Triclinic Ni2GaSiGe2 from first principles

This crystal was derived from Ni2AlGe3 (C2221; itself a constructed crystal) by replacing 33.3% of the Ge by Si in an ordered pattern, then replacing Al by Ga.

We optimised the atoms and lattice with plane-wave r2SCAN. We then ran the hybrid HISS on the result. For comparison we relaxed it with PBEsol and the machine-learned potential PET-OMat-S.

Computing times, on virtual CPUs of a shared Intel Xeon server
Method | k-points | One run
r2SCAN | 6×6×5 | 4.2 min on 2 CPUs
PBEsol | 6×6×5 | 3.4 min on 1 CPU
r2SCAN (second run) | 6×6×5 | 3.1 min on 1 CPU
HSE06 | 6×6×5 | 2.9 min on 8 CPUs
HISS | 6×6×5 | 3.2 min on 8 CPUs
PET-OMat-S | n/a | under 1 s on 1 CPU
One run is the wall time to compute the 12-atom cell from scratch, at fixed geometry with those k-points, plus any analysis of its bands, orbitals and charges, which differs between methods.

The properties listed below are for a state with no moment on Ni. HISS tends to make a metal's bands too wide and its moments too large, so a GGA is often nearer to measurement. HISS is a doubly range-separated hybrid on PBE, with exact exchange only at middle range. The density of states is a broadened average over interpolated bands, and can be 20% or more from the value at the Fermi level itself.

Triclinic, P1 (No. 1), with a = 5.614 Å, b = 5.615 Å, c = 6.014 Å, α = 117.8°, β = 90.0°, γ = 90.1°
Ga (0.997, 0.255, 0.998), (0.498, 0.747, 0.997)
Ni (0.253, 0.137, 0.266), (0.745, 0.878, 0.734), (0.251, 0.361, 0.732), (0.745, 0.633, 0.268)
Ge (0.997, 0.760, 0.004), (0.605, 0.397, 0.501), (0.091, 0.591, 0.496), (0.405, 0.905, 0.499)
Si (0.499, 0.247, 0.002), (0.915, 0.089, 0.505)

At 0 K, PET-OMat-S finds no imaginary vibration at the zone centre.

Formation energy (eV/atom): r2SCAN gives −0.216, PBEsol gives −0.329, PET-OMat-S gives −0.259
Volume per atom (Å³): r2SCAN gives 13.97, PBEsol gives 13.89, PET-OMat-S gives 14.42
Bulk modulus (GPa): PET-OMat-S gives 124
Density of states within 0.4 eV of E_F (states/eV per atom): r2SCAN gives 0.24, PBEsol gives 0.26, HISS gives 0.18

It has no band gap in r2SCAN. It has none in HSE06 or HISS either.